Relaxed point defects in CoNiSi4 (P4/mmm)

Each is one defect in a periodic cell, named by the atoms that it adds and removes. Nearby atoms may have rearranged, and its site needn't be the most stable one. Unless it was free, the lattice is the bulk crystal's, which may come from another functional.

P in place of one Co atom (Co9Ni10PSi40), relaxed in LDA:
60
Lattice="3.7473 7.4945 -5.2854 3.7473 7.4945 5.2854 7.4945 -3.7473 5.2854" pbc="T T T"
Ni 5.624 5.623 -2.635
Ni 5.619 9.371 -2.635
Si 5.642 3.745 -1.299
Si 1.906 3.754 -1.295
Si 3.756 5.621 -1.274
Si 7.488 5.653 -1.295
Si 5.621 7.504 -1.274
Si 7.497 9.389 -1.299
P 0 0 0
Co 3.776 3.746 0
Co 7.539 3.757 0
Co 3.747 7.495 0
Co 7.496 7.524 0
Co 7.485 11.286 0
Si 3.762 1.89 1.302
Si 7.48 1.857 1.302
Si 5.642 3.745 1.299
Si 1.906 3.754 1.295
Si 3.756 5.621 1.274
Si 7.488 5.653 1.295
Si 5.621 7.504 1.274
Si 9.351 7.509 1.302
Si 7.497 9.389 1.299
Si 9.385 11.227 1.302
Si 1.966 0.003 1.398
Si 9.275 3.744 1.398
Si 11.239 5.714 1.398
Si 7.498 13.023 1.398
Ni 5.621 1.874 2.643
Ni 5.624 5.623 2.635
Ni 5.619 9.371 2.635
Ni 9.368 9.368 2.643
Ni 9.37 1.87 2.651
Ni 9.365 5.619 2.651
Si 7.491 -1.781 3.887
Si 3.75 5.528 3.887
Si 5.714 7.498 3.887
Si 13.023 11.239 3.887
Si 5.604 0.015 3.983
Si 7.492 1.852 3.986
Si 5.638 3.733 3.983
Si 9.368 3.738 4.011
Si 7.501 5.589 3.99
Si 11.233 5.621 4.011
Si 9.347 7.497 3.986
Si 13.083 7.488 3.99
Si 7.509 9.385 3.983
Si 11.227 9.351 3.983
Co 7.504 -0.044 5.285
Co 7.493 3.718 5.285
Co 7.45 7.485 5.285
Co 11.213 7.496 5.285
Si 7.492 1.852 6.585
Si 9.368 3.738 6.56
Si 7.501 5.589 6.581
Si 11.233 5.621 6.56
Si 9.347 7.497 6.585
Si 13.083 7.488 6.581
Ni 9.37 1.87 7.92
Ni 9.365 5.619 7.92

P in place of one Ni atom (Co10Ni9PSi40), relaxed in LDA:
60
Lattice="3.7473 7.4945 -5.2854 3.7473 7.4945 5.2854 7.4945 -3.7473 5.2854" pbc="T T T"
Co 3.76 7.507 -5.237
Ni 5.609 5.576 -2.643
P 5.621 9.368 -2.643
Si 1.87 3.733 -1.299
Si 5.609 3.735 -1.279
Si 3.727 5.586 -1.297
Si 7.516 5.594 -1.318
Si 5.621 7.378 -1.273
Si 7.611 9.369 -1.273
Co 3.735 3.735 0.048
Co 7.495 3.747 0
Co 3.76 7.507 -0.048
Co 7.482 7.507 -0.048
Co 7.482 11.229 -0.048
Si 1.874 -0.117 1.273
Si 3.864 1.874 1.273
Si 7.507 1.862 1.279
Si 9.341 3.726 1.318
Si 5.648 3.769 1.318
Si 7.482 5.633 1.279
Si 11.125 5.62 1.273
Si 3.768 5.656 1.297
Si 5.624 7.509 1.299
Si 9.333 7.515 1.297
Si 7.48 9.372 1.299
Si 5.617 11.227 1.299
Si 9.356 11.229 1.279
Si 7.474 13.08 1.297
Ni 9.363 1.843 2.643
Ni 5.666 1.861 2.643
Ni 9.323 5.633 2.643
Ni 5.626 5.651 2.643
Ni 5.621 9.368 2.643
Ni 9.338 9.374 2.643
Si 7.509 -1.877 3.987
Si 5.656 -0.021 3.988
Si 7.507 1.862 4.007
Si 9.341 3.726 3.967
Si 5.648 3.769 3.967
Si 7.482 5.633 4.007
Si 11.125 5.62 4.013
Si 3.768 5.656 3.988
Si 5.624 7.509 3.987
Si 9.333 7.515 3.988
Si 13.115 7.611 4.013
Si 7.48 9.372 3.987
Si 11.221 9.396 3.967
Si 13.127 11.254 4.007
Co 11.254 7.482 5.237
Co 7.507 -0.012 5.334
Co 7.495 3.747 5.285
Co 7.482 7.507 5.334
Si 9.368 0.117 6.558
Si 7.473 1.901 6.603
Si 9.38 3.76 6.564
Si 7.516 5.594 6.603
Si 11.256 5.617 6.584
Si 9.404 7.474 6.583
Ni 9.38 1.919 7.928
Ni 9.399 5.615 7.928

P in place of one Si atom (Co10Ni10PSi39), relaxed in LDA:
60
Lattice="3.7473 7.4945 -5.2854 3.7473 7.4945 5.2854 7.4945 -3.7473 5.2854" pbc="T T T"
Ni 5.583 9.368 -2.673
Ni 5.62 5.611 -2.647
Si 1.873 3.735 -1.286
Si 5.621 3.747 -1.296
Si 3.747 5.613 -1.299
Si 7.49 5.62 -1.303
Si 5.613 7.494 -1.314
Si 7.474 9.376 -1.314
Co 3.752 3.745 0.008
Co 7.49 3.75 0.008
Co 11.242 3.79 0.041
Co 3.748 7.492 -0.004
Co 7.483 7.505 -0.013
Co 7.488 11.253 -0.013
Si 1.905 -0.026 1.299
Si 3.744 1.865 1.297
Si 7.483 1.867 1.305
Si 5.621 3.747 1.312
Si 9.342 3.716 1.311
Si 1.899 3.779 1.311
Si 3.759 5.627 1.305
Si 7.498 5.63 1.297
P 11.242 5.621 1.299
Si 5.62 7.498 1.297
Si 9.337 7.521 1.299
Si 7.49 9.382 1.293
Si 9.368 11.242 1.287
Si 7.486 13.118 1.308
Ni 9.406 5.621 2.612
Ni 5.624 9.369 2.64
Ni 9.369 9.378 2.639
Ni 5.611 1.863 2.65
Ni 9.356 1.853 2.656
Ni 5.63 5.632 2.65
Si 7.495 -1.874 3.961
Si 5.621 -0.008 3.992
Si 7.486 1.848 3.999
Si 5.621 3.747 3.98
Si 9.374 3.743 3.975
Si 3.756 5.647 3.999
Si 7.515 5.613 3.971
Si 11.242 5.621 4.014
Si 5.621 7.503 3.992
Si 9.376 7.495 3.972
Si 13.11 7.499 3.975
Si 7.499 9.369 3.982
Si 11.242 9.376 3.987
Si 13.116 11.254 3.999
Co 7.494 -0.043 5.326
Co 7.501 3.736 5.272
Co 7.506 7.484 5.272
Co 11.242 7.497 5.282
Si 7.503 1.871 6.593
Si 9.37 3.748 6.58
Si 7.499 5.607 6.578
Si 11.242 5.621 6.586
Si 9.369 7.491 6.582
Si 13.114 7.494 6.58
Ni 9.381 1.894 7.941
Ni 9.365 5.62 7.925
